Relaxed structures from a DFT study of P on N's site in GaAl7N8 (Cm)

They can include metastable forms and reference structures, such as a clean host or a free molecule. Learned potentials proposed many of the starting structures, and made any amorphous part.

A periodic cell (Al56Ga8N63P, charge +1, atomic moments summing to 0.7 μB), relaxed in r2SCAN:
128
Lattice="-10.0192 -6.2314 0.0014 10.0192 -6.2314 -0.0014 -0.0004 -6.2314 10.7936" pbc="T T T"
Ga -5.006 -9.344 0.003
N -1.902 -9.349 0.003
Al -0.002 -9.341 0.003
N 3.063 -9.338 0.004
N -6.913 -6.232 0.001
Al -5 -6.231 0.003
N -1.948 -6.231 -0.001
Ga 0.003 -6.231 0.001
N 3.108 -6.232 0
Al 5.01 -6.231 0.003
Ga 10.006 -6.231 -0.002
Ga -5.006 -3.118 0.003
N -1.902 -3.113 0.003
Al -0.002 -3.121 0.003
N 3.063 -3.125 0.004
Al -2.512 -10.902 0.903
N 0.611 -10.87 0.914
Al 2.503 -10.885 0.859
Al -7.516 -7.809 0.86
N -4.383 -7.754 0.92
Al -2.494 -7.794 0.9
N 0.621 -7.821 0.919
Al 2.515 -7.781 0.907
N 5.618 -7.756 0.922
Al 7.507 -7.792 0.902
N -4.383 -4.708 0.92
Al -2.494 -4.669 0.9
Al 2.515 -4.683 0.907
N 5.618 -4.705 0.922
N 0.621 -4.641 0.92
N 0.611 -1.592 0.914
N 3.117 -10.874 2.625
N -6.902 -7.821 2.627
N -1.914 -10.897 2.696
Al -0.028 -10.885 2.682
Al -5.006 -7.796 2.684
N -1.881 -7.803 2.694
Al 0.018 -7.795 2.694
N 3.111 -7.783 2.7
Al 5.01 -7.784 2.701
N 8.106 -7.797 2.695
Al -5.006 -4.666 2.684
N -1.882 -4.66 2.695
Al 0.018 -4.668 2.694
N 3.111 -4.681 2.7
Al 5.01 -4.679 2.701
Al -0.028 -1.578 2.682
Al 2.416 -12.463 3.288
N -4.337 -6.232 3.524
Al -2.485 -12.463 3.598
N 0.551 -12.463 3.551
Al -7.49 -9.351 3.593
N 0.633 -9.354 3.556
N 5.596 -9.353 3.598
N -4.424 -9.341 3.6
Al -2.518 -9.348 3.588
Al 2.529 -9.344 3.591
Al 7.501 -9.347 3.586
Al -2.428 -6.232 3.558
N 0.586 -6.231 3.6
Al 2.499 -6.232 3.588
N 5.638 -6.231 3.562
N 0.633 -3.109 3.556
Ga -5.004 -12.462 5.396
N -1.874 -12.463 5.396
Al 0.033 -12.462 5.391
P 3.079 -12.463 5.389
N -6.904 -9.436 5.404
Al -4.997 -9.373 5.4
N -1.951 -9.357 5.387
Ga -0.011 -9.332 5.377
N 3.115 -9.259 5.403
Al 5.023 -9.321 5.398
N 8.068 -9.338 5.386
Ga -4.633 -6.231 5.407
N -1.926 -6.232 5.4
Al 0 -6.231 5.396
N 3.06 -6.232 5.384
Ga -0.011 -3.129 5.377
Al -2.49 -14.006 6.305
N 0.595 -14.015 6.336
Al -7.514 -10.956 6.311
N -4.38 -10.881 6.327
Al -2.49 -10.919 6.305
N 0.595 -10.91 6.336
Al 7.574 -10.875 6.325
N 5.675 -10.831 6.344
N -4.345 -7.863 6.345
Al -2.445 -7.82 6.327
N 0.606 -7.751 6.324
N 5.639 -7.812 6.325
Al 2.505 -7.739 6.31
N 0.606 -4.711 6.324
Al 2.45 -14.29 6.456
Al 2.449 -10.637 6.456
Al -5 -14.017 8.101
N -1.9 -14.016 8.103
Al -0.014 -14.019 8.123
Al -10.01 -10.909 8.112
N -6.909 -10.908 8.104
Al -5 -10.908 8.101
N -1.9 -10.91 8.103
Al -0.014 -10.906 8.123
Al 5.019 -10.892 8.119
N 8.133 -10.906 8.112
Al -5 -7.802 8.12
N -1.886 -7.789 8.113
Al 0.009 -7.785 8.111
N 3.111 -7.787 8.103
N 3.121 -14.071 8.169
N 3.121 -10.856 8.168
Al -2.489 -15.573 9.002
N 0.595 -15.581 8.999
Al 2.497 -15.607 9.035
Al -7.495 -12.463 9.001
N -4.417 -12.463 9
Al -2.517 -12.463 8.996
N 0.629 -12.463 8.954
Al 2.523 -12.463 8.997
N 5.599 -12.463 8.989
Al 7.506 -12.463 8.993
N -4.378 -9.355 8.963
Al -2.489 -9.353 9.002
N 0.595 -9.344 9
Al 2.497 -9.319 9.035
N 5.641 -9.339 8.961
N 0.631 -6.231 8.963
N 8.055 -12.463 10.791

A periodic cell (Al56Ga8N63P, charge +3, atomic moments summing to 0.6 μB), relaxed in r2SCAN:
128
Lattice="-10.0192 -6.2314 0.0014 10.0192 -6.2314 -0.0014 -0.0004 -6.2314 10.7936" pbc="T T T"
Ga -5.012 -9.329 0.016
N -1.922 -9.326 0.015
Al -5.027 -6.231 0.012
N -1.962 -6.231 0.003
N 8.035 -6.231 0.006
Ga -5.011 -3.133 0.017
N -1.922 -3.136 0.015
Al 2.454 -10.87 0.784
Al -7.564 -7.826 0.783
Al -2.536 -10.894 0.895
N 0.571 -10.865 0.879
Al -2.525 -7.777 0.914
N 0.621 -7.821 0.888
Al 2.513 -7.779 0.871
N 5.592 -7.764 0.925
Al 7.483 -7.8 0.894
Al -2.525 -4.686 0.914
Al 2.512 -4.685 0.871
N 5.593 -4.698 0.925
N 0.621 -4.642 0.888
N 0.571 -1.598 0.878
N -4.414 -7.723 0.986
N -4.414 -4.739 0.987
Al -0.082 -10.883 2.642
N 3.015 -10.852 2.562
Al 0.03 -7.873 2.634
N -7.004 -7.849 2.558
Al 0.03 -4.592 2.634
Al -0.083 -1.582 2.641
N -1.957 -10.888 2.689
Al 4.883 -10.865 2.701
Al -5.137 -7.831 2.701
N -1.887 -7.816 2.701
N 3.06 -7.773 2.69
Al 4.981 -7.78 2.698
N 8.062 -7.807 2.687
N 3.06 -4.693 2.689
Al 4.981 -4.683 2.698
N -1.888 -4.648 2.701
Al 2.258 -12.469 3.13
N 0.469 -12.464 3.507
N 0.609 -9.375 3.541
N 0.609 -3.089 3.541
Al -2.514 -12.463 3.582
Al -7.534 -9.351 3.553
Al -2.547 -9.35 3.59
N 5.566 -9.369 3.6
N -4.454 -9.326 3.601
Al 2.485 -9.345 3.554
Al 7.472 -9.344 3.588
Al -1.79 -6.232 3.595
N 0.388 -6.232 3.606
Al 2.442 -6.232 3.572
N 5.603 -6.232 3.561
N -5.065 -6.232 3.89
P 3.515 -12.457 4.947
Al -0.001 -12.462 5.344
Ga 0.007 -15.545 5.363
N -1.896 -12.462 5.38
N -6.897 -9.37 5.361
Al -4.981 -9.36 5.404
N -1.928 -9.396 5.377
Ga 0.008 -9.38 5.364
N 3.123 -9.323 5.361
Al 5.039 -9.333 5.404
N 8.092 -9.297 5.375
N 2.993 -6.231 5.366
Ga 4.976 -6.231 5.385
N -1.969 -6.231 5.461
Al 0.061 -6.231 5.493
Ga -4.139 -6.228 5.56
Al -2.513 -13.985 6.299
N 0.668 -13.957 6.285
N 0.672 -10.968 6.285
Al -7.512 -10.917 6.297
N -4.407 -10.887 6.318
Al -2.513 -10.94 6.299
N 0.603 -7.79 6.322
Al 2.507 -7.777 6.297
N 5.613 -7.805 6.317
N 0.602 -4.672 6.322
Al 2.502 -14.203 6.386
N 5.754 -10.782 6.388
Al 7.645 -10.766 6.392
Al 2.508 -10.724 6.388
N -4.268 -7.907 6.387
Al -2.376 -7.926 6.393
Al 0.035 -17.123 8.128
Al -5.003 -14.014 8.105
N -1.89 -14.009 8.082
Al 0.004 -14 8.084
N 3.15 -14.025 8.09
N -6.909 -10.895 8.075
Al -5.004 -10.91 8.105
N -1.889 -10.917 8.082
Al 0.005 -10.925 8.083
N 3.151 -10.899 8.093
Al 5.052 -10.888 8.134
Al -4.967 -7.805 8.134
Al 0.034 -7.802 8.128
N 3.111 -7.798 8.074
N 8.168 -10.891 8.153
N -1.852 -7.803 8.153
N 0.642 -12.463 8.938
N 0.639 -6.231 8.944
Al -2.484 -15.551 9.015
N 0.61 -15.551 8.973
Al 2.507 -15.577 8.98
Al -7.491 -12.462 8.967
N -4.421 -12.462 9.011
Al -2.515 -12.463 8.993
Al 2.533 -12.462 8.983
N 5.622 -12.463 8.989
Al 7.523 -12.462 9.004
N -4.376 -9.37 8.982
Al -2.484 -9.374 9.015
N 0.609 -9.374 8.973
Al 2.508 -9.349 8.98
N 5.644 -9.323 8.981
Al -0.021 -15.562 10.76
N 3.06 -15.557 10.751
N -6.936 -12.463 10.767
Ga -0.009 -12.463 10.768
N 3.11 -12.463 10.772
Al 5.012 -12.462 10.79
Ga 9.977 -12.462 10.765
Al -0.021 -9.363 10.76
N 3.06 -9.37 10.75

A periodic cell (Al56Ga8N63P, charge +6), relaxed in r2SCAN:
128
Lattice="-10.0192 -6.2314 0.0014 10.0192 -6.2314 -0.0014 -0.0004 -6.2314 10.7936" pbc="T T T"
N -1.872 -9.375 0.015
Al 0.025 -9.361 0.002
N -6.889 -6.231 0.004
N 8.053 -6.231 0.006
N -1.872 -3.089 0.015
Al 0.024 -3.102 0.002
Al 2.638 -10.82 0.73
Al -7.381 -7.873 0.732
Al -2.554 -10.905 0.898
N -4.392 -7.764 0.885
Al -2.475 -7.799 0.876
N 0.62 -7.838 0.909
Al 2.505 -7.757 0.885
Al 7.465 -7.789 0.896
N 5.589 -7.745 0.915
N -4.391 -4.698 0.885
Al -2.474 -4.665 0.876
Al 2.505 -4.706 0.885
N 5.589 -4.716 0.915
N 0.62 -4.625 0.908
N 0.727 -10.986 1.041
N 0.727 -1.475 1.041
Al 1.527 -12.462 2.128
Al -4.925 -7.864 2.617
Al -4.924 -4.599 2.616
N 3.06 -11.098 2.718
N -2.018 -10.88 2.699
Al 0.02 -7.856 2.655
N -1.912 -7.822 2.686
N 3.048 -7.815 2.7
Al 4.969 -7.773 2.686
N 8 -7.814 2.697
N -6.96 -7.597 2.72
N 3.047 -4.65 2.7
Al 4.968 -4.69 2.686
N -1.912 -4.642 2.686
Al 0.02 -4.608 2.654
Al -0.199 -10.82 2.776
Al 9.819 -7.875 2.774
N 0.396 -12.463 3.527
Al -2.56 -12.462 3.607
N 0.6 -9.363 3.574
Al 2.466 -9.358 3.612
N 5.546 -9.359 3.587
Al 7.448 -9.354 3.606
Al -7.554 -9.338 3.613
N -4.473 -9.336 3.589
Al -2.572 -9.34 3.608
N -4.898 -6.232 3.603
Al -1.857 -6.232 3.579
N 0.387 -6.232 3.606
Al 2.425 -6.232 3.58
N 5.567 -6.231 3.555
N 0.599 -3.101 3.573
P 3.406 -12.463 3.764
N -1.92 -12.463 5.387
Al -0.029 -12.463 5.371
Al -5.01 -9.361 5.393
N -1.964 -9.373 5.384
Ga -0.037 -9.351 5.404
N 3.104 -9.359 5.371
N -6.916 -9.337 5.372
Al 5.011 -9.333 5.392
N 8.055 -9.323 5.382
Ga 9.982 -9.344 5.403
Ga -4.354 -6.231 5.445
N -2.006 -6.232 5.428
N 2.992 -6.233 5.363
Ga 4.969 -6.231 5.387
Al 0.024 -6.232 5.488
Al -2.523 -13.997 6.303
N 0.626 -13.965 6.296
N 0.625 -10.96 6.296
Al -7.516 -10.924 6.3
N -4.418 -10.876 6.299
Al -2.524 -10.93 6.303
N 5.658 -10.835 6.319
N -4.361 -7.859 6.32
N 0.604 -7.778 6.33
Al 2.504 -7.772 6.3
N 5.602 -7.819 6.297
N 0.603 -4.685 6.329
Al 2.425 -14.23 6.4
Al 7.576 -10.821 6.359
Al 2.425 -10.696 6.401
Al -2.443 -7.874 6.36
Al 0.018 -17.127 8.117
N -1.894 -14.02 8.087
Al -0.013 -14.008 8.11
N 3.133 -14.005 8.062
N -6.903 -10.89 8.084
Al -4.994 -10.902 8.08
N -1.894 -10.906 8.087
Al -0.013 -10.918 8.111
N 3.133 -10.921 8.062
Al 5.038 -10.908 8.097
N 8.15 -10.906 8.118
Al -4.981 -7.787 8.098
N -1.869 -7.788 8.12
Al 0.017 -7.798 8.118
N 3.116 -7.805 8.084
Al 5.026 -7.793 8.079
Al -7.481 -12.463 8.949
N 0.632 -12.463 8.948
N -4.363 -9.346 8.931
N 5.656 -9.349 8.93
Al -2.466 -15.574 8.997
N 0.619 -15.576 9.007
Al 2.512 -15.57 8.966
N -4.412 -12.463 8.967
Al -2.505 -12.463 8.972
Al 2.512 -12.463 8.982
N 5.61 -12.463 8.976
Al 7.508 -12.463 8.984
Al -2.466 -9.353 8.996
Al 2.512 -9.357 8.967
N 0.619 -9.349 9.008
N 0.649 -6.231 8.961
Al -4.943 -12.462 10.748
Ga 5.059 -9.388 10.742
Ga -4.959 -9.306 10.743
Ga -0.068 -6.231 10.719
N 3.1 -15.512 10.75
N -1.954 -12.464 10.784
Ga -0.003 -12.463 10.772
N 3.096 -12.463 10.771
Al 4.996 -12.463 10.769
N 3.099 -9.413 10.751

A periodic cell (Al56Ga8N63P, charge +5, atomic moments summing to 0.5 μB), relaxed in r2SCAN:
128
Lattice="-10.0192 -6.2314 0.0014 10.0192 -6.2314 -0.0014 -0.0004 -6.2314 10.7936" pbc="T T T"
N -1.879 -9.371 0.029
Al 0.016 -9.358 0.013
N -6.908 -6.231 0.012
N -1.958 -6.231 0.004
N 3.09 -6.232 0.013
Al 4.987 -6.231 0.008
N 8.037 -6.231 0.018
N -1.879 -3.091 0.03
Al 0.016 -3.105 0.012
Al 2.627 -10.81 0.733
Al -7.392 -7.885 0.733
Al -2.559 -10.901 0.912
N -4.393 -7.759 0.912
Al -2.481 -7.796 0.893
N 0.609 -7.839 0.93
Al 2.498 -7.761 0.909
Al 7.459 -7.793 0.91
N 5.587 -7.749 0.937
N -4.393 -4.704 0.913
Al -2.481 -4.667 0.894
Al 2.498 -4.702 0.908
N 5.587 -4.713 0.936
N 0.609 -4.624 0.929
N 0.703 -10.983 1.031
N 0.703 -1.48 1.031
Al 1.477 -12.464 2.082
Al -4.948 -7.861 2.645
Al -4.948 -4.603 2.646
N 3.056 -11.055 2.652
N -2.024 -10.873 2.713
N -1.925 -7.806 2.71
Al 0.016 -7.82 2.688
N 3.059 -7.82 2.717
Al 4.971 -7.774 2.711
N 7.995 -7.822 2.712
N -6.964 -7.64 2.653
N -1.925 -4.658 2.71
Al 4.971 -4.69 2.71
Al 0.016 -4.643 2.688
N 3.059 -4.644 2.716
Al -0.203 -10.808 2.784
Al 9.816 -7.887 2.782
N 0.382 -12.463 3.515
Al -2.556 -12.463 3.621
N 0.59 -9.352 3.583
Al 2.461 -9.361 3.624
N 5.547 -9.358 3.607
Al 7.444 -9.36 3.629
Al -7.559 -9.334 3.624
N -4.472 -9.337 3.608
Al -2.575 -9.334 3.631
N -4.976 -6.232 3.647
Al -2.006 -6.232 3.628
N 0.485 -6.231 3.612
Al 2.453 -6.231 3.602
N 5.577 -6.231 3.573
N 0.59 -3.111 3.583
P 3.321 -12.463 3.689
Ga -0.027 -15.575 5.428
N -1.919 -12.463 5.401
Al -0.021 -12.463 5.379
Al -5.014 -9.355 5.416
N -1.97 -9.353 5.405
Ga -0.026 -9.351 5.429
N 3.102 -9.395 5.386
N -6.918 -9.3 5.387
Al 5.005 -9.338 5.415
N 8.049 -9.341 5.404
N -1.898 -6.231 5.447
N 3.007 -6.231 5.393
Ga 4.971 -6.231 5.41
Al 0.048 -6.232 5.474
Ga 5.08 -12.462 5.637
Al -2.519 -14.006 6.317
N 0.641 -13.96 6.307
N 0.641 -10.966 6.306
Al -7.508 -10.897 6.311
N -4.415 -10.874 6.317
Al -2.52 -10.919 6.316
Al 7.547 -10.885 6.339
Al -2.473 -7.809 6.34
N 0.623 -7.779 6.338
Al 2.512 -7.797 6.309
N 5.605 -7.819 6.316
N 0.622 -4.683 6.338
Al 2.487 -14.096 6.388
Al 2.489 -10.831 6.388
N 5.645 -10.836 6.357
N -4.375 -7.857 6.358
Al 0.003 -17.129 8.109
Al -4.996 -14.022 8.099
N -1.888 -14.019 8.1
Al 0 -14.009 8.114
N 3.128 -14.017 8.114
Al 5.028 -14.034 8.142
N -6.902 -10.891 8.1
Al -4.996 -10.903 8.099
N -1.888 -10.907 8.099
Al 0 -10.917 8.114
N 3.127 -10.909 8.115
Al 5.028 -10.892 8.142
N 8.133 -10.913 8.118
N -1.887 -7.782 8.12
Al 0.002 -7.796 8.109
N 3.118 -7.803 8.099
Al -2.462 -15.576 9.002
N 0.604 -15.585 9.018
Al 2.497 -15.569 8.97
Al -7.492 -12.463 8.95
N -4.413 -12.463 8.988
Al -2.502 -12.463 8.984
N 0.631 -12.463 8.967
Al 2.517 -12.463 9.012
N 5.595 -12.463 9.008
Al 7.492 -12.463 8.992
N -4.358 -9.357 8.963
Al 2.497 -9.357 8.97
Al -2.462 -9.349 9.002
N 0.603 -9.34 9.017
N 5.661 -9.337 8.961
N 0.637 -6.231 8.959
Ga 9.929 -12.463 10.705
N 3.09 -15.507 10.756
Al -4.952 -12.463 10.769
Ga -0.006 -12.463 10.788
N 3.09 -9.42 10.755
Ga 5.05 -9.383 10.766
Ga -4.969 -9.311 10.768

A periodic cell (Al28Ga4N31P, charge +6), relaxed in HSE06:
64
Lattice="-5.0094 -6.2314 -5.3961 5.0094 -6.2314 5.3961 -5.0098 -6.2314 5.3975" pbc="T T T"
Al -3.538 -6.232 -3.139
Al -5.187 -8.001 -2.656
N -4.376 -9.374 -1.792
N -4.86 -6.229 -1.844
Al -2.504 -9.336 -1.734
Al -2.503 -3.119 -1.733
P -1.59 -6.228 -1.561
N -6.902 -12.459 0.035
Al -4.985 -12.459 0.008
N -1.952 -12.459 0.026
N -1.863 -9.36 0.041
N -6.917 -9.31 0.012
Ga -4.982 -9.33 0.014
N -1.862 -3.096 0.041
Al 0.039 -9.371 0.059
Al -4.988 -6.229 0.069
Al 0.04 -3.085 0.059
Al -7.365 -10.85 0.817
N -4.429 -10.927 0.943
Al -2.542 -10.925 0.898
N -4.362 -7.74 0.943
N 0.651 -7.869 0.982
N 0.651 -4.587 0.982
N 0.727 -10.985 1.081
Al -2.544 -7.995 1.052
Al -2.543 -4.461 1.052
N 0.727 -1.473 1.081
Al -4.872 -14.098 2.705
N -2.031 -14.074 2.707
Al -4.879 -10.821 2.704
N -2.028 -10.845 2.706
Al -0.175 -10.688 2.741
Al -5.008 -7.764 2.749
N -1.881 -7.782 2.739
N -1.881 -4.674 2.739
N -7.004 -13.798 2.811
N -6.999 -11.117 2.811
Al 0.024 -7.753 2.754
Al 0.024 -4.704 2.754
Al -1.91 -12.459 3.598
Al -2.546 -9.314 3.649
N 0.635 -9.314 3.604
N -4.375 -6.228 3.603
Al -2.493 -6.228 3.611
N 0.618 -6.228 3.631
Al 2.51 -6.228 3.609
N -4.43 -15.606 3.663
Al -2.546 -15.606 3.65
N -4.896 -12.46 3.671
N -4.43 -9.314 3.662
N -1.907 -9.379 5.408
Ga 0.028 -9.358 5.41
Ga 4.964 -6.228 5.368
Ga -4.371 -12.46 5.508
N -2.012 -12.46 5.462
Al -2.355 -7.838 6.212
N 0.647 -10.949 6.339
N 0.579 -7.761 6.338
Al 2.467 -7.762 6.293
Al -2.448 -14.071 6.395
Al -2.448 -10.848 6.395
Al 0.001 -10.924 8.145
N -1.875 -14.058 8.154
N -1.876 -10.861 8.154

A periodic cell (Al28Ga4N31P, charge +5, net moment 1 μB), relaxed in HSE06:
64
Lattice="-5.0094 -6.2314 -5.3961 5.0094 -6.2314 5.3961 -5.0098 -6.2314 5.3975" pbc="T T T"
Al -3.55 -6.228 -3.244
Al -5.174 -7.987 -2.649
N -4.807 -6.228 -1.881
N -4.361 -9.357 -1.776
Al -2.487 -9.342 -1.743
P -1.67 -6.229 -1.666
Al -2.487 -3.115 -1.743
Al -4.984 -12.46 0.03
N -1.961 -12.46 0.031
N -6.911 -9.27 0.009
Ga -4.962 -9.301 0.038
N -1.856 -9.332 0.044
N -1.856 -3.124 0.043
N -6.914 -12.46 0.06
Al 0.041 -9.365 0.06
Al -4.941 -6.228 0.056
Al 0.041 -3.092 0.06
Ga 0.099 -6.228 0.281
Al -7.354 -10.814 0.801
Al -2.537 -10.903 0.901
N -4.307 -7.731 0.949
N -4.424 -10.923 0.952
Al -2.456 -7.875 1.042
N 0.646 -7.869 1.008
Al -2.456 -4.581 1.042
N 0.646 -4.588 1.008
N 0.718 -10.977 1.056
N 0.718 -1.48 1.056
Al -4.9 -14.088 2.715
N -2.019 -14.061 2.708
N -6.98 -13.851 2.725
N -6.981 -11.069 2.725
N -2.019 -10.858 2.708
Al -4.901 -10.832 2.715
Al -0.165 -10.701 2.747
Al -4.995 -7.766 2.728
N -1.868 -7.801 2.793
Al 0.031 -7.771 2.793
N -1.868 -4.655 2.793
Al 0.031 -4.686 2.793
Al -2.546 -15.589 3.647
Al -1.927 -12.46 3.629
Al -2.547 -9.331 3.647
N 0.649 -9.331 3.62
N -4.369 -6.228 3.593
Al -2.482 -6.228 3.626
Al 2.514 -6.228 3.609
N -4.432 -15.601 3.661
N -4.969 -12.46 3.708
N -4.432 -9.319 3.661
N 0.62 -6.228 3.651
Ga 4.948 -6.228 5.342
N -1.902 -9.418 5.405
Ga 0.048 -9.387 5.434
N -1.872 -12.46 5.469
Al -2.345 -7.874 6.198
N 0.702 -10.957 6.345
N 0.586 -7.766 6.348
Al 2.473 -7.785 6.297
Al -2.466 -14.001 6.361
Al -2.466 -10.919 6.362
N -1.873 -14.046 8.139
N -1.873 -10.873 8.139
Al 0.015 -10.922 8.124

A periodic cell (Al28Ga4N31P, charge +4), relaxed in HSE06:
64
Lattice="-5.0094 -6.2314 -5.3961 5.0094 -6.2314 5.3961 -5.0098 -6.2314 5.3975" pbc="T T T"
Al -5.043 -7.91 -2.739
Al -3.003 -5.929 -2.286
N -4.394 -9.371 -1.817
N -4.771 -6.188 -1.833
Al -2.534 -9.424 -1.72
P -1.497 -6.765 -0.961
N -6.916 -9.316 -0.06
Al -5.022 -12.452 0.008
Ga -0.029 -12.463 0.002
N -6.922 -12.445 0
N -1.911 -9.482 0.043
Ga -4.993 -9.373 0.009
Al -0.001 -9.354 0.007
N -1.904 -3.111 -0.01
Al -4.998 -6.234 0.09
Al -7.524 -10.841 0.775
Al -2.569 -10.986 0.934
N 0.608 -10.886 0.922
N -4.343 -7.753 0.916
N 0.626 -1.582 0.937
N -4.442 -10.958 0.976
Al -2.488 -8.021 0.992
N 0.702 -7.889 0.982
N 0.668 -4.597 0.967
Al -2.59 -4.443 1.015
N -7.01 -10.752 2.553
Al -0.127 -10.706 2.615
Al -4.969 -14.079 2.688
N -1.933 -14.048 2.674
N -1.978 -10.859 2.716
Al -5.134 -10.847 2.706
Al -4.98 -7.775 2.739
N -1.887 -7.802 2.713
Al 0.015 -7.755 2.728
N -1.899 -4.676 2.685
Al 0.005 -4.694 2.72
N -6.987 -13.929 2.929
N -4.418 -15.574 3.612
Al -2.519 -15.565 3.597
Al -1.857 -12.458 3.58
N -4.442 -9.357 3.616
Al -2.56 -9.336 3.64
N 0.608 -9.317 3.584
Al 2.497 -9.28 3.587
N -4.371 -6.23 3.585
Al -2.493 -6.238 3.588
N 0.6 -6.221 3.617
Al 2.505 -6.222 3.608
N -4.98 -12.48 3.77
N -2.004 -12.449 5.447
Al -5.003 -9.351 5.403
N -1.941 -9.299 5.434
Ga -0.015 -9.318 5.387
N 3.044 -6.254 5.406
Ga -4.202 -12.47 5.506
Al -2.526 -7.742 6.247
N 0.605 -10.931 6.324
Al 2.482 -7.77 6.286
N 0.586 -7.748 6.344
Al -2.414 -14.121 6.382
Al -2.436 -10.794 6.393
N -1.852 -13.986 8.129
N -1.868 -10.887 8.141
Al 0.01 -10.92 8.15

A periodic cell (Al28Ga4N31P, charge +3, net moment 1 μB), relaxed in HSE06:
64
Lattice="-5.0094 -6.2314 -5.3961 5.0094 -6.2314 5.3961 -5.0098 -6.2314 5.3975" pbc="T T T"
Al -5.027 -7.928 -2.775
Al -2.839 -6.228 -2.255
N -4.396 -9.373 -1.81
Al -2.524 -9.36 -1.804
N -4.706 -6.228 -1.849
P -1.57 -6.228 -0.449
Al -5.031 -12.46 0.014
N -1.979 -12.459 -0.001
Ga -5.003 -9.38 0.004
N -1.908 -9.372 -0.005
N -6.927 -9.338 -0.04
N -1.908 -3.084 -0.005
Al -4.964 -6.229 0.073
Al -7.546 -10.881 0.787
Al -2.546 -10.94 0.909
N 0.591 -10.87 0.875
N -4.375 -7.759 0.929
N 0.591 -1.586 0.876
N -4.433 -10.96 0.99
Al -2.527 -7.983 1.02
N 0.716 -7.889 0.989
N 0.716 -4.568 0.989
Al -2.527 -4.474 1.019
N -7.059 -14.07 2.581
N -7.059 -10.85 2.582
Al -0.017 -10.76 2.621
Al -5.175 -14.047 2.712
N -1.911 -14.047 2.674
Al -5.174 -10.873 2.712
N -1.91 -10.872 2.674
Al -4.987 -7.785 2.747
N -1.899 -7.811 2.726
Al 0.006 -7.766 2.728
Al 0.006 -4.69 2.728
N -1.899 -4.646 2.726
N -4.441 -15.529 3.598
Al -2.54 -15.542 3.603
Al -1.798 -12.46 3.562
N -4.441 -9.39 3.598
Al -2.54 -9.378 3.603
N 0.614 -9.315 3.586
Al 2.486 -9.328 3.593
N -4.373 -6.228 3.567
Al -2.491 -6.228 3.586
N 0.595 -6.228 3.615
Al 2.501 -6.228 3.598
N -5.14 -12.46 3.915
Al -5.007 -15.561 5.39
N -1.981 -12.46 5.434
Al -5.007 -9.358 5.39
N -1.917 -9.35 5.356
Ga 0.007 -9.307 5.4
N -1.921 -6.228 5.374
Ga 4.969 -6.228 5.378
Ga -4.16 -12.46 5.536
Al -2.537 -7.807 6.182
N 0.635 -10.93 6.325
Al 2.463 -7.748 6.305
Al -2.4 -14.133 6.387
Al -2.4 -10.786 6.387
N 0.576 -7.728 6.386
N -1.856 -14.017 8.141
N -1.856 -10.902 8.141
Al 0.022 -10.903 8.143

A periodic cell (Al28Ga4N31P, charge +2, net moment 2 μB), relaxed in HSE06:
64
Lattice="-5.0094 -6.2314 -5.3961 5.0094 -6.2314 5.3961 -5.0098 -6.2314 5.3975" pbc="T T T"
Al -5.027 -7.819 -2.725
Al -2.621 -6.231 -2.171
N -4.384 -9.338 -1.841
Al -2.499 -9.332 -1.811
N -4.473 -6.231 -1.845
Al -2.499 -3.13 -1.811
N -6.92 -12.462 0.003
Ga -5.023 -9.368 -0.028
N -1.904 -9.363 0.007
N -6.953 -9.318 0.003
Al -5.004 -6.231 -0.011
P -1.925 -6.231 -0.049
N -1.904 -3.099 0.007
Al -7.517 -10.88 0.842
N -4.394 -10.933 0.905
Al -2.513 -10.947 0.895
N 0.612 -10.872 0.904
N -4.436 -7.773 0.94
N 0.652 -7.844 0.942
N 0.652 -4.618 0.942
N 0.612 -1.59 0.904
Al -2.622 -8.08 1.131
Al -2.622 -4.382 1.131
N -6.91 -14.051 2.619
N -6.91 -10.874 2.619
Al -5.011 -14.024 2.677
N -1.907 -14.033 2.68
Al -5.011 -10.901 2.677
N -1.907 -10.891 2.68
Al -0.018 -10.874 2.671
Al -5.034 -7.783 2.747
Al 0.005 -7.792 2.719
Al 0.005 -4.67 2.719
N -1.899 -7.837 2.789
N -1.899 -4.625 2.789
N -4.34 -12.462 3.511
N -4.429 -15.564 3.598
Al -2.527 -15.529 3.643
Al -2.427 -12.462 3.552
N -4.429 -9.361 3.598
Al -2.527 -9.396 3.643
N 0.625 -9.355 3.555
N -4.384 -6.231 3.561
Al -2.496 -6.231 3.61
N 0.578 -6.231 3.593
Al 2.479 -6.231 3.599
Al -5.001 -15.577 5.397
Ga -4.569 -12.462 5.385
N -1.925 -12.462 5.4
N -1.943 -9.375 5.399
Al -5.001 -9.348 5.397
Ga -0.014 -9.326 5.368
Ga -5.008 -6.231 5.393
Al -0.008 -6.231 5.392
N 3.066 -6.231 5.381
Al -2.508 -7.813 6.238
Al -2.442 -14.037 6.345
Al -2.442 -10.888 6.345
N 0.573 -10.92 6.336
N 0.615 -7.76 6.302
Al 2.497 -7.747 6.292
N -1.905 -14.017 8.13
N -1.905 -10.908 8.13
Al -0.024 -10.911 8.143
